Relaxed structures from a DFT study of an adlayer of CH3CH(CH2)CH3 on Al-terminated γ-TiAl(110)

They can include metastable forms and reference structures, such as a clean host or a free molecule. Learned potentials proposed many of the starting structures, and made any amorphous part.

A slab (Al48C4H9Ti36), relaxed in rev-vdW-DF2 with the first 48 atoms held:
97
Lattice="12.1905 0 0 -4.0635 11.2331 0 0 0 27.5" pbc="T T F"
Al 0 1.404 6
Al 4.064 1.404 6
Al 8.127 1.404 6
Al 0 4.212 6
Al 4.064 4.212 6
Al 8.127 4.212 6
Al 0 7.021 6
Al 4.064 7.021 6
Al 8.127 7.021 6
Al 0 9.829 6
Al 4.064 9.829 6
Al 8.127 9.829 6
Ti 2.032 0 7.404
Ti 6.095 0 7.404
Ti 10.159 0 7.404
Ti 2.032 2.808 7.404
Ti 6.095 2.808 7.404
Ti 10.159 2.808 7.404
Ti -2.032 5.617 7.404
Ti 2.032 5.617 7.404
Ti 6.095 5.617 7.404
Ti -2.032 8.425 7.404
Ti 2.032 8.425 7.404
Ti 6.095 8.425 7.404
Al 0 1.404 8.808
Al 4.064 1.404 8.808
Al 8.127 1.404 8.808
Al 0 4.212 8.808
Al 4.064 4.212 8.808
Al 8.127 4.212 8.808
Al 0 7.021 8.808
Al 4.064 7.021 8.808
Al 8.127 7.021 8.808
Al 0 9.829 8.808
Al 4.064 9.829 8.808
Al 8.127 9.829 8.808
Ti 2.032 0 10.212
Ti 6.095 0 10.212
Ti 10.159 0 10.212
Ti 2.032 2.808 10.212
Ti 6.095 2.808 10.212
Ti 10.159 2.808 10.212
Ti -2.032 5.617 10.212
Ti 2.032 5.617 10.212
Ti 6.095 5.617 10.212
Ti -2.032 8.425 10.212
Ti 2.032 8.425 10.212
Ti 6.095 8.425 10.212
Al 0 1.391 11.621
Al 4.062 1.414 11.639
Al 8.128 1.41 11.636
Al -0.004 4.212 11.64
Al 4.056 4.212 11.645
Al 8.133 4.213 11.64
Al 0.003 7.032 11.62
Al 4.061 7.011 11.639
Al 8.127 7.015 11.636
Al 0.005 9.835 11.632
Al 4.064 9.828 11.633
Al 8.125 9.824 11.633
Ti 6.1 0.012 13.046
Ti 10.18 2.8 13.034
Ti -2.01 5.624 13.033
Ti -2.033 8.428 13.039
Ti 2.045 8.427 13.037
Ti 6.089 8.414 13.048
Ti -2.021 11.232 13.038
Ti 6.085 11.228 13.041
Ti 1.99 2.809 13.061
Ti 6.098 2.819 13.067
Ti 1.99 5.614 13.061
Ti 6.099 5.607 13.068
Al 0.004 1.363 14.335
Al 0.008 7.061 14.335
Al 4.054 1.411 14.366
Al 8.141 1.415 14.37
Al 4.026 4.212 14.378
Al 8.187 4.213 14.383
Al 4.051 7.011 14.366
Al 8.142 7.015 14.368
Al 0.008 9.837 14.359
Al 4.063 9.829 14.368
Al 8.126 9.821 14.359
Al 0.031 4.212 14.739
C -0.442 4.211 16.715
H 2.096 2.969 16.775
H -1.122 5.076 16.838
H 2.035 5.58 16.757
H -1.076 3.314 16.852
C 1.55 3.011 17.733
C 1.485 5.53 17.712
H 0.96 2.083 17.817
C 0.653 4.249 17.791
H 0.847 6.427 17.774
H 2.293 3.014 18.546
H 2.222 5.582 18.529
H 0.151 4.244 18.78

A slab (Al48C4H9Ti36), relaxed in rev-vdW-DF2 with the first 48 atoms held:
97
Lattice="12.1905 0 0 -4.0635 11.2331 0 0 0 27.5" pbc="T T F"
Al 0 1.404 6
Al 4.064 1.404 6
Al 8.127 1.404 6
Al 0 4.212 6
Al 4.064 4.212 6
Al 8.127 4.212 6
Al 0 7.021 6
Al 4.064 7.021 6
Al 8.127 7.021 6
Al 0 9.829 6
Al 4.064 9.829 6
Al 8.127 9.829 6
Ti 2.032 0 7.404
Ti 6.095 0 7.404
Ti 10.159 0 7.404
Ti 2.032 2.808 7.404
Ti 6.095 2.808 7.404
Ti 10.159 2.808 7.404
Ti -2.032 5.617 7.404
Ti 2.032 5.617 7.404
Ti 6.095 5.617 7.404
Ti -2.032 8.425 7.404
Ti 2.032 8.425 7.404
Ti 6.095 8.425 7.404
Al 0 1.404 8.808
Al 4.064 1.404 8.808
Al 8.127 1.404 8.808
Al 0 4.212 8.808
Al 4.064 4.212 8.808
Al 8.127 4.212 8.808
Al 0 7.021 8.808
Al 4.064 7.021 8.808
Al 8.127 7.021 8.808
Al 0 9.829 8.808
Al 4.064 9.829 8.808
Al 8.127 9.829 8.808
Ti 2.032 0 10.212
Ti 6.095 0 10.212
Ti 10.159 0 10.212
Ti 2.032 2.808 10.212
Ti 6.095 2.808 10.212
Ti 10.159 2.808 10.212
Ti -2.032 5.617 10.212
Ti 2.032 5.617 10.212
Ti 6.095 5.617 10.212
Ti -2.032 8.425 10.212
Ti 2.032 8.425 10.212
Ti 6.095 8.425 10.212
Al -0.003 1.392 11.62
Al 4.064 1.409 11.636
Al 8.13 1.414 11.639
Al 0.004 4.213 11.64
Al 4.058 4.212 11.64
Al 8.135 4.213 11.646
Al 0 7.033 11.621
Al 4.063 7.015 11.636
Al 8.128 7.011 11.639
Al 0.002 9.834 11.633
Al 4.063 9.83 11.633
Al 8.123 9.823 11.632
Ti 6.101 0.011 13.048
Ti 2.011 2.801 13.032
Ti 2.012 5.625 13.033
Ti -2.042 8.426 13.037
Ti 2.042 8.43 13.041
Ti 6.091 8.413 13.046
Ti -2.03 11.23 13.039
Ti 6.083 11.231 13.037
Ti 6.092 2.817 13.068
Ti 10.201 2.811 13.062
Ti -1.99 5.615 13.061
Ti 6.093 5.606 13.067
Al -0.008 1.364 14.335
Al -0.004 7.062 14.334
Al 4.049 1.41 14.368
Al 8.139 1.414 14.366
Al 4.004 4.211 14.382
Al 8.164 4.213 14.379
Al 4.05 7.01 14.369
Al 8.136 7.014 14.366
Al 0.002 9.837 14.359
Al 4.064 9.829 14.368
Al 8.119 9.821 14.359
Al -0.027 4.213 14.736
C 0.457 4.214 16.709
H 10.139 2.909 16.773
H 1.115 3.332 16.836
H 1.115 5.095 16.835
H 10.139 5.519 16.772
C 10.693 2.954 17.727
C -1.498 5.475 17.726
H 11.307 2.042 17.797
C -0.633 4.215 17.791
H -0.883 6.387 17.794
H 9.956 2.93 18.546
H 9.956 5.5 18.544
H -0.126 4.215 18.777

A slab (Al48C4H9Ti36), relaxed in rev-vdW-DF2 with the first 48 atoms held:
97
Lattice="12.1905 0 0 -4.0635 11.2331 0 0 0 27.5" pbc="T T F"
Al 0 1.404 6
Al 4.064 1.404 6
Al 8.127 1.404 6
Al 0 4.212 6
Al 4.064 4.212 6
Al 8.127 4.212 6
Al 0 7.021 6
Al 4.064 7.021 6
Al 8.127 7.021 6
Al 0 9.829 6
Al 4.064 9.829 6
Al 8.127 9.829 6
Ti 2.032 0 7.404
Ti 6.095 0 7.404
Ti 10.159 0 7.404
Ti 2.032 2.808 7.404
Ti 6.095 2.808 7.404
Ti 10.159 2.808 7.404
Ti -2.032 5.617 7.404
Ti 2.032 5.617 7.404
Ti 6.095 5.617 7.404
Ti -2.032 8.425 7.404
Ti 2.032 8.425 7.404
Ti 6.095 8.425 7.404
Al 0 1.404 8.808
Al 4.064 1.404 8.808
Al 8.127 1.404 8.808
Al 0 4.212 8.808
Al 4.064 4.212 8.808
Al 8.127 4.212 8.808
Al 0 7.021 8.808
Al 4.064 7.021 8.808
Al 8.127 7.021 8.808
Al 0 9.829 8.808
Al 4.064 9.829 8.808
Al 8.127 9.829 8.808
Ti 2.032 0 10.212
Ti 6.095 0 10.212
Ti 10.159 0 10.212
Ti 2.032 2.808 10.212
Ti 6.095 2.808 10.212
Ti 10.159 2.808 10.212
Ti -2.032 5.617 10.212
Ti 2.032 5.617 10.212
Ti 6.095 5.617 10.212
Ti -2.032 8.425 10.212
Ti 2.032 8.425 10.212
Ti 6.095 8.425 10.212
Al 0 1.403 11.633
Al 4.062 1.399 11.633
Al 8.132 1.41 11.632
Al 0 4.218 11.636
Al 4.064 4.2 11.621
Al 8.126 4.222 11.639
Al 0.006 7.021 11.64
Al 4.059 7.02 11.64
Al 8.119 7.02 11.646
Al 0 9.824 11.636
Al 4.066 9.841 11.62
Al 8.124 9.819 11.639
Ti 6.094 0.003 13.039
Ti 10.172 0.002 13.038
Ti 2.021 2.803 13.041
Ti 6.106 2.807 13.037
Ti 10.164 2.82 13.046
Ti 2.052 5.608 13.033
Ti 2.053 8.432 13.032
Ti -2.038 11.222 13.048
Ti -2.029 5.627 13.066
Ti 6.053 5.617 13.061
Ti -2.028 8.415 13.068
Ti 6.053 8.422 13.062
Al 4.067 4.171 14.334
Al 4.072 9.868 14.335
Al -0.001 1.404 14.369
Al 4.062 1.396 14.359
Al 8.135 1.412 14.359
Al 0.014 4.223 14.369
Al 8.117 4.219 14.366
Al 0.06 7.022 14.382
Al 8.09 7.019 14.379
Al 0.015 9.823 14.369
Al 8.115 9.819 14.367
Al 4.092 7.019 14.737
C 3.609 7.02 16.711
H 6.086 5.652 16.765
H 2.93 6.155 16.832
H 2.974 7.917 16.845
H 6.147 8.264 16.779
C 5.533 5.704 17.719
C 5.596 8.224 17.735
H 4.895 4.807 17.78
C 4.699 6.986 17.792
H 5.005 9.151 17.814
H 6.267 5.654 18.538
H 6.336 8.223 18.551
H 4.194 6.992 18.779

A slab (Al48C4H9Ti36), relaxed in rev-vdW-DF2 with the first 48 atoms held:
97
Lattice="12.1905 0 0 -4.0635 11.2331 0 0 0 27.5" pbc="T T F"
Al 0 1.404 6
Al 4.064 1.404 6
Al 8.127 1.404 6
Al 0 4.212 6
Al 4.064 4.212 6
Al 8.127 4.212 6
Al 0 7.021 6
Al 4.064 7.021 6
Al 8.127 7.021 6
Al 0 9.829 6
Al 4.064 9.829 6
Al 8.127 9.829 6
Ti 2.032 0 7.404
Ti 6.095 0 7.404
Ti 10.159 0 7.404
Ti 2.032 2.808 7.404
Ti 6.095 2.808 7.404
Ti 10.159 2.808 7.404
Ti -2.032 5.617 7.404
Ti 2.032 5.617 7.404
Ti 6.095 5.617 7.404
Ti -2.032 8.425 7.404
Ti 2.032 8.425 7.404
Ti 6.095 8.425 7.404
Al 0 1.404 8.808
Al 4.064 1.404 8.808
Al 8.127 1.404 8.808
Al 0 4.212 8.808
Al 4.064 4.212 8.808
Al 8.127 4.212 8.808
Al 0 7.021 8.808
Al 4.064 7.021 8.808
Al 8.127 7.021 8.808
Al 0 9.829 8.808
Al 4.064 9.829 8.808
Al 8.127 9.829 8.808
Ti 2.032 0 10.212
Ti 6.095 0 10.212
Ti 10.159 0 10.212
Ti 2.032 2.808 10.212
Ti 6.095 2.808 10.212
Ti 10.159 2.808 10.212
Ti -2.032 5.617 10.212
Ti 2.032 5.617 10.212
Ti 6.095 5.617 10.212
Ti -2.032 8.425 10.212
Ti 2.032 8.425 10.212
Ti 6.095 8.425 10.212
Al 0 1.405 11.636
Al 4.056 1.403 11.645
Al 8.135 1.404 11.645
Al 0.002 4.224 11.619
Al 4.062 4.204 11.637
Al 8.127 4.204 11.638
Al 0.004 7.027 11.633
Al 4.063 7.022 11.632
Al 8.123 7.015 11.632
Al -0.001 9.839 11.639
Al 4.066 9.839 11.639
Al 8.126 9.816 11.619
Ti 10.196 -0.001 13.047
Ti 1.997 2.813 13.046
Ti 10.195 2.813 13.047
Ti 2.044 5.623 13.034
Ti 6.088 5.604 13.047
Ti 10.153 5.62 13.034
Ti -2.026 8.423 13.037
Ti 2.037 8.441 13.049
Ti 6.084 8.421 13.039
Ti -2.07 11.232 13.046
Ti 6.095 0.012 13.074
Ti 6.095 2.797 13.071
Al 0.003 4.254 14.331
Al 8.125 9.783 14.333
Al 4.005 1.405 14.386
Al 8.185 1.408 14.386
Al 4.047 4.203 14.368
Al 8.14 4.207 14.366
Al 0.006 7.027 14.359
Al 4.061 7.021 14.368
Al 8.124 7.008 14.356
Al -0.016 9.838 14.369
Al 4.081 9.842 14.37
Al -0.005 1.429 14.756
C 0.011 1.068 16.75
H 10.764 3.517 16.763
H 1.211 3.642 16.789
H 11.351 0.374 16.899
H 0.927 0.465 16.904
C 10.837 2.979 17.725
C -0.052 2.18 17.811
H 9.957 2.32 17.794
H 2.106 2.529 17.839
C 1.168 3.1 17.751
H 10.77 3.727 18.531
H 1.145 3.852 18.555
H -0.038 1.69 18.805

A slab (Al48C4H9Ti36), relaxed in rev-vdW-DF2 with the first 48 atoms held:
97
Lattice="12.1905 0 0 -4.0635 11.2331 0 0 0 27.5" pbc="T T F"
Al 0 1.404 6
Al 4.064 1.404 6
Al 8.127 1.404 6
Al 0 4.212 6
Al 4.064 4.212 6
Al 8.127 4.212 6
Al 0 7.021 6
Al 4.064 7.021 6
Al 8.127 7.021 6
Al 0 9.829 6
Al 4.064 9.829 6
Al 8.127 9.829 6
Ti 2.032 0 7.404
Ti 6.095 0 7.404
Ti 10.159 0 7.404
Ti 2.032 2.808 7.404
Ti 6.095 2.808 7.404
Ti 10.159 2.808 7.404
Ti -2.032 5.617 7.404
Ti 2.032 5.617 7.404
Ti 6.095 5.617 7.404
Ti -2.032 8.425 7.404
Ti 2.032 8.425 7.404
Ti 6.095 8.425 7.404
Al 0 1.404 8.808
Al 4.064 1.404 8.808
Al 8.127 1.404 8.808
Al 0 4.212 8.808
Al 4.064 4.212 8.808
Al 8.127 4.212 8.808
Al 0 7.021 8.808
Al 4.064 7.021 8.808
Al 8.127 7.021 8.808
Al 0 9.829 8.808
Al 4.064 9.829 8.808
Al 8.127 9.829 8.808
Ti 2.032 0 10.212
Ti 6.095 0 10.212
Ti 10.159 0 10.212
Ti 2.032 2.808 10.212
Ti 6.095 2.808 10.212
Ti 10.159 2.808 10.212
Ti -2.032 5.617 10.212
Ti 2.032 5.617 10.212
Ti 6.095 5.617 10.212
Ti -2.032 8.425 10.212
Ti 2.032 8.425 10.212
Ti 6.095 8.425 10.212
Al 0.006 1.405 11.64
Al 4.06 1.404 11.64
Al 8.119 1.404 11.645
Al 0 4.207 11.636
Al 4.066 4.224 11.62
Al 8.125 4.202 11.639
Al -0.002 7.016 11.633
Al 4.068 7.026 11.632
Al 8.127 7.02 11.633
Al 0 9.816 11.621
Al 4.062 9.839 11.638
Al 8.128 9.835 11.636
Ti 2.053 2.816 13.032
Ti 2.03 5.619 13.039
Ti 6.108 5.619 13.038
Ti 10.153 5.606 13.048
Ti -2.042 8.42 13.041
Ti 2.042 8.424 13.037
Ti 6.1 8.437 13.046
Ti -2.011 11.225 13.034
Ti 6.054 0.001 13.06
Ti 10.162 0.01 13.066
Ti 6.053 2.806 13.062
Ti 10.162 2.799 13.068
Al 4.072 4.252 14.335
Al 0.004 9.787 14.334
Al 0.06 1.405 14.382
Al 8.09 1.403 14.378
Al 0.015 4.206 14.369
Al 8.115 4.203 14.366
Al -0.001 7.013 14.359
Al 4.071 7.029 14.359
Al 8.127 7.02 14.369
Al 4.054 9.835 14.365
Al 8.141 9.839 14.369
Al 4.093 1.403 14.737
C 3.619 1.405 16.713
H 6.102 0.047 16.757
H 2.943 0.538 16.839
H 2.982 2.3 16.849
H 6.153 2.657 16.77
C 5.553 0.097 17.713
C 5.607 2.616 17.728
C 4.715 1.375 17.789
H 5.013 3.542 17.809
H 0.855 10.43 17.778
H 6.291 0.05 18.529
H 6.351 2.618 18.54
H 4.213 1.38 18.779

A slab (Al48C8H18Ti36), relaxed in rev-vdW-DF2 with the first 48 atoms held:
110
Lattice="12.1905 0 0 -4.0635 11.2331 0 0 0 27.5" pbc="T T F"
Al 0 1.404 6
Al 4.064 1.404 6
Al 8.127 1.404 6
Al 0 4.212 6
Al 4.064 4.212 6
Al 8.127 4.212 6
Al 0 7.021 6
Al 4.064 7.021 6
Al 8.127 7.021 6
Al 0 9.829 6
Al 4.064 9.829 6
Al 8.127 9.829 6
Ti 2.032 0 7.404
Ti 6.095 0 7.404
Ti 10.159 0 7.404
Ti 2.032 2.808 7.404
Ti 6.095 2.808 7.404
Ti 10.159 2.808 7.404
Ti -2.032 5.617 7.404
Ti 2.032 5.617 7.404
Ti 6.095 5.617 7.404
Ti -2.032 8.425 7.404
Ti 2.032 8.425 7.404
Ti 6.095 8.425 7.404
Al 0 1.404 8.808
Al 4.064 1.404 8.808
Al 8.127 1.404 8.808
Al 0 4.212 8.808
Al 4.064 4.212 8.808
Al 8.127 4.212 8.808
Al 0 7.021 8.808
Al 4.064 7.021 8.808
Al 8.127 7.021 8.808
Al 0 9.829 8.808
Al 4.064 9.829 8.808
Al 8.127 9.829 8.808
Ti 2.032 0 10.212
Ti 6.095 0 10.212
Ti 10.159 0 10.212
Ti 2.032 2.808 10.212
Ti 6.095 2.808 10.212
Ti 10.159 2.808 10.212
Ti -2.032 5.617 10.212
Ti 2.032 5.617 10.212
Ti 6.095 5.617 10.212
Ti -2.032 8.425 10.212
Ti 2.032 8.425 10.212
Ti 6.095 8.425 10.212
Al 0.008 1.429 11.63
Al 4.068 1.406 11.644
Al 8.12 1.378 11.626
Al 0.002 4.225 11.635
Al 8.128 4.202 11.612
Al 0.002 7.021 11.632
Al 8.136 7.021 11.611
Al -0.001 9.828 11.635
Al 4.057 9.799 11.648
Al 8.138 9.841 11.611
Al 4.065 4.229 11.65
Al 4.045 7.019 11.696
Ti 2.004 0.042 13.028
Ti 6.135 2.776 13.025
Ti 10.12 2.801 13.011
Ti 6.136 5.608 13.012
Ti 10.131 5.606 13.042
Ti -2.05 8.446 13.039
Ti 6.141 8.427 13.014
Ti 6.125 11.23 13.003
Ti 2.043 2.875 13.084
Ti 2.043 11.166 13.081
Ti 1.985 5.641 13.171
Ti 1.967 8.399 13.166
Al -0.02 1.428 14.349
Al -0.098 4.18 14.339
Al 8.125 4.199 14.349
Al 8.136 9.846 14.338
Al -0.097 9.877 14.345
Al 4.071 1.419 14.352
Al 8.146 1.358 14.352
Al 4.191 4.23 14.357
Al -0.192 7.022 14.389
Al 8.144 7.021 14.357
Al 4.183 9.786 14.354
H 2.453 6.118 15.159
C 1.763 7.019 15.166
Al 5.292 7.052 15.167
H 2.448 7.925 15.156
H -0.038 7.03 16.495
C 1.086 7.019 16.596
H 1.115 4.843 16.807
H 1.159 9.192 16.82
H 7.846 7.681 17.027
H 6.052 9.536 16.95
C 5.109 6.846 17.155
H 5.302 5.773 17.347
C 1.39 5.743 17.381
H 4.044 7 17.395
C 1.413 8.283 17.389
H 2.463 5.67 17.611
H 2.487 8.332 17.622
C 5.715 9.197 17.945
C 7.449 7.373 18.013
H 4.646 9.448 18.037
H 7.64 6.294 18.128
C 5.959 7.697 18.122
H 0.83 5.732 18.328
H 0.852 8.3 18.336
H 6.264 9.782 18.7
H 8.034 7.91 18.776
H 5.647 7.432 19.153

A slab (Al48C8H18Ti36), relaxed in rev-vdW-DF2 with the first 48 atoms held:
110
Lattice="12.1905 0 0 -4.0635 11.2331 0 0 0 27.5" pbc="T T F"
Al 0 1.404 6
Al 4.064 1.404 6
Al 8.127 1.404 6
Al 0 4.212 6
Al 4.064 4.212 6
Al 8.127 4.212 6
Al 0 7.021 6
Al 4.064 7.021 6
Al 8.127 7.021 6
Al 0 9.829 6
Al 4.064 9.829 6
Al 8.127 9.829 6
Ti 2.032 0 7.404
Ti 6.095 0 7.404
Ti 10.159 0 7.404
Ti 2.032 2.808 7.404
Ti 6.095 2.808 7.404
Ti 10.159 2.808 7.404
Ti -2.032 5.617 7.404
Ti 2.032 5.617 7.404
Ti 6.095 5.617 7.404
Ti -2.032 8.425 7.404
Ti 2.032 8.425 7.404
Ti 6.095 8.425 7.404
Al 0 1.404 8.808
Al 4.064 1.404 8.808
Al 8.127 1.404 8.808
Al 0 4.212 8.808
Al 4.064 4.212 8.808
Al 8.127 4.212 8.808
Al 0 7.021 8.808
Al 4.064 7.021 8.808
Al 8.127 7.021 8.808
Al 0 9.829 8.808
Al 4.064 9.829 8.808
Al 8.127 9.829 8.808
Ti 2.032 0 10.212
Ti 6.095 0 10.212
Ti 10.159 0 10.212
Ti 2.032 2.808 10.212
Ti 6.095 2.808 10.212
Ti 10.159 2.808 10.212
Ti -2.032 5.617 10.212
Ti 2.032 5.617 10.212
Ti 6.095 5.617 10.212
Ti -2.032 8.425 10.212
Ti 2.032 8.425 10.212
Ti 6.095 8.425 10.212
Al 0.003 1.399 11.616
Al 4.062 1.413 11.635
Al 8.124 1.403 11.632
Al -0.003 4.222 11.646
Al 4.058 4.218 11.645
Al 8.129 4.201 11.627
Al -0.002 7.032 11.626
Al 4.068 7.013 11.644
Al 8.127 7.013 11.643
Al 0.003 9.827 11.634
Al 4.065 9.822 11.634
Al 8.125 9.836 11.616
Ti 2.047 0.002 13.028
Ti 6.094 -0.001 13.047
Ti 10.147 0 13.031
Ti 10.184 2.8 13.024
Ti 10.151 5.618 13.019
Ti -2.064 8.432 13.03
Ti 6.128 8.419 13.045
Ti 1.997 2.82 13.057
Ti 6.086 2.81 13.057
Ti 2.005 5.625 13.078
Ti 6.119 5.603 13.065
Ti 2.046 8.419 13.059
Al 0.007 1.375 14.325
Al -0.045 7.057 14.34
Al 8.127 9.862 14.339
Al 4.051 1.407 14.365
Al 8.135 1.406 14.36
Al 4.042 4.216 14.379
Al 8.178 4.181 14.352
Al 4.1 7.016 14.378
Al -0.01 9.825 14.361
Al 4.079 9.826 14.364
Al 0.012 4.219 14.728
Al 8.088 7.009 14.708
C -0.468 4.202 16.703
C 8.371 7.126 16.704
H 5.919 8.39 16.718
H 8.259 9.294 16.704
H 2.036 2.887 16.756
H -1.127 3.321 16.822
H -1.125 5.083 16.839
H 2.042 5.501 16.769
H 9.453 6.928 16.823
H 7.845 6.286 17.197
C 7.994 8.445 17.39
C 6.491 8.53 17.65
C 1.483 2.928 17.71
C 1.492 5.45 17.724
H 0.865 2.018 17.774
C 0.623 4.192 17.783
H 0.88 6.364 17.802
H 6.207 9.502 18.082
H 6.183 7.739 18.354
H 2.22 2.895 18.529
H 2.231 5.468 18.541
H -2.315 8.684 18.471
C 8.794 8.682 18.675
H 0.117 4.189 18.77
H 8.53 9.645 19.142
H 8.59 7.882 19.404

A slab (Al48C8H18Ti36), relaxed in rev-vdW-DF2 with the first 48 atoms held:
110
Lattice="12.1905 0 0 -4.0635 11.2331 0 0 0 27.5" pbc="T T F"
Al 0 1.404 6
Al 4.064 1.404 6
Al 8.127 1.404 6
Al 0 4.212 6
Al 4.064 4.212 6
Al 8.127 4.212 6
Al 0 7.021 6
Al 4.064 7.021 6
Al 8.127 7.021 6
Al 0 9.829 6
Al 4.064 9.829 6
Al 8.127 9.829 6
Ti 2.032 0 7.404
Ti 6.095 0 7.404
Ti 10.159 0 7.404
Ti 2.032 2.808 7.404
Ti 6.095 2.808 7.404
Ti 10.159 2.808 7.404
Ti -2.032 5.617 7.404
Ti 2.032 5.617 7.404
Ti 6.095 5.617 7.404
Ti -2.032 8.425 7.404
Ti 2.032 8.425 7.404
Ti 6.095 8.425 7.404
Al 0 1.404 8.808
Al 4.064 1.404 8.808
Al 8.127 1.404 8.808
Al 0 4.212 8.808
Al 4.064 4.212 8.808
Al 8.127 4.212 8.808
Al 0 7.021 8.808
Al 4.064 7.021 8.808
Al 8.127 7.021 8.808
Al 0 9.829 8.808
Al 4.064 9.829 8.808
Al 8.127 9.829 8.808
Ti 2.032 0 10.212
Ti 6.095 0 10.212
Ti 10.159 0 10.212
Ti 2.032 2.808 10.212
Ti 6.095 2.808 10.212
Ti 10.159 2.808 10.212
Ti -2.032 5.617 10.212
Ti 2.032 5.617 10.212
Ti 6.095 5.617 10.212
Ti -2.032 8.425 10.212
Ti 2.032 8.425 10.212
Ti 6.095 8.425 10.212
Al 0.006 1.431 11.625
Al 4.061 1.403 11.644
Al 8.118 1.38 11.63
Al 0.005 4.242 11.649
Al 4.066 4.214 11.635
Al 8.117 4.201 11.613
Al 4.062 7.019 11.633
Al 8.118 7.02 11.613
Al 4.06 9.816 11.637
Al 8.124 9.842 11.606
Al 0.017 7.022 11.696
Al -0.001 9.812 11.652
Ti 1.991 0.036 13.018
Ti 10.194 0.008 13.009
Ti 6.125 2.766 13.03
Ti 10.128 2.811 13.009
Ti 6.116 5.596 13.041
Ti 10.116 5.616 13.015
Ti -2.075 8.44 13.007
Ti 6.125 8.436 13.041
Ti 2.023 2.874 13.078
Ti 2.019 11.164 13.085
Ti 2.093 5.64 13.165
Ti 2.077 8.397 13.172
Al -0.016 1.446 14.35
Al 8.144 1.378 14.349
Al 4.161 4.163 14.341
Al 8.122 4.197 14.347
Al 8.124 9.85 14.333
Al 4.16 9.858 14.342
Al 4.056 1.388 14.353
Al -0.12 4.248 14.356
Al 4.255 7.019 14.388
Al 8.116 7.024 14.362
Al -0.132 9.811 14.365
Al -1.173 7.057 15.136
H 1.62 6.098 15.158
C 2.302 7.007 15.164
H 1.609 7.908 15.155
H 4.099 7.083 16.497
C 2.976 7.018 16.595
H 3.04 4.84 16.792
H -2.976 8.974 16.818
H 2.812 9.182 16.839
C -1.048 6.965 17.13
C 2.729 5.725 17.37
H -1.801 6.205 17.424
H -0.076 6.513 17.391
C 2.583 8.258 17.395
H 1.661 5.603 17.604
H 1.504 8.255 17.601
H -0.609 9.043 17.562
C -2.706 8.742 17.862
C -1.265 8.242 17.963
H 8.781 7.973 18.225
H 3.29 5.733 18.317
H 3.121 8.288 18.354
H -2.861 9.654 18.458
C -0.887 8.018 19.432
H 0.158 7.686 19.535
H -1.528 7.238 19.875
H -1.013 8.937 20.026

A slab (Al48C8H18Ti36), relaxed in rev-vdW-DF2 with the first 48 atoms held:
110
Lattice="12.1905 0 0 -4.0635 11.2331 0 0 0 27.5" pbc="T T F"
Al 0 1.404 6
Al 4.064 1.404 6
Al 8.127 1.404 6
Al 0 4.212 6
Al 4.064 4.212 6
Al 8.127 4.212 6
Al 0 7.021 6
Al 4.064 7.021 6
Al 8.127 7.021 6
Al 0 9.829 6
Al 4.064 9.829 6
Al 8.127 9.829 6
Ti 2.032 0 7.404
Ti 6.095 0 7.404
Ti 10.159 0 7.404
Ti 2.032 2.808 7.404
Ti 6.095 2.808 7.404
Ti 10.159 2.808 7.404
Ti -2.032 5.617 7.404
Ti 2.032 5.617 7.404
Ti 6.095 5.617 7.404
Ti -2.032 8.425 7.404
Ti 2.032 8.425 7.404
Ti 6.095 8.425 7.404
Al 0 1.404 8.808
Al 4.064 1.404 8.808
Al 8.127 1.404 8.808
Al 0 4.212 8.808
Al 4.064 4.212 8.808
Al 8.127 4.212 8.808
Al 0 7.021 8.808
Al 4.064 7.021 8.808
Al 8.127 7.021 8.808
Al 0 9.829 8.808
Al 4.064 9.829 8.808
Al 8.127 9.829 8.808
Ti 2.032 0 10.212
Ti 6.095 0 10.212
Ti 10.159 0 10.212
Ti 2.032 2.808 10.212
Ti 6.095 2.808 10.212
Ti 10.159 2.808 10.212
Ti -2.032 5.617 10.212
Ti 2.032 5.617 10.212
Ti 6.095 5.617 10.212
Ti -2.032 8.425 10.212
Ti 2.032 8.425 10.212
Ti 6.095 8.425 10.212
Al 0.006 1.429 11.625
Al 4.062 1.404 11.643
Al 8.118 1.38 11.631
Al 0.006 4.238 11.643
Al 4.066 4.216 11.637
Al 8.116 4.2 11.614
Al 4.063 7.019 11.636
Al 8.118 7.02 11.615
Al 0 9.813 11.647
Al 4.062 9.816 11.636
Al 8.123 9.84 11.61
Al 0.016 7.023 11.692
Ti 1.994 0.035 13.013
Ti 10.196 0.006 13.013
Ti 6.121 2.772 13.032
Ti 10.129 2.808 13.011
Ti 6.118 5.599 13.049
Ti 10.117 5.611 13.008
Ti -2.071 8.438 13.009
Ti 6.124 8.434 13.049
Ti 2.027 2.872 13.073
Ti 2.018 11.168 13.082
Ti 2.083 5.642 13.164
Ti 2.075 8.401 13.162
Al -0.011 1.443 14.349
Al 8.142 1.378 14.349
Al -0.11 4.239 14.342
Al 4.154 4.169 14.348
Al 8.126 4.198 14.349
Al 8.132 9.847 14.342
Al 4.158 9.859 14.342
Al 4.054 1.388 14.354
Al 4.246 7.019 14.396
Al 8.129 7.024 14.37
Al -0.127 9.812 14.354
H 1.593 6.117 15.121
Al -1.124 7.047 15.107
C 2.281 7.025 15.149
H 1.593 7.931 15.127
C 2.894 7.02 16.607
H 4.018 6.984 16.552
H 2.759 4.851 16.837
H 2.906 9.197 16.813
H -2.055 9.495 16.868
C -1.168 6.867 17.105
H 8.894 7.319 17.068
H -1.176 5.778 17.297
C 2.492 5.768 17.386
C 2.571 8.305 17.367
H 1.486 8.405 17.52
H 1.405 5.749 17.555
H -0.272 7.264 17.61
C -2.421 7.514 17.729
C -2.263 9.03 17.846
H -3.17 9.5 18.257
H 2.996 5.745 18.364
H 3.063 8.304 18.351
H -1.421 9.275 18.517
H 9.273 5.809 19.003
C 9.44 6.893 19.09
H 8.537 7.346 19.529
H -1.916 7.05 19.794
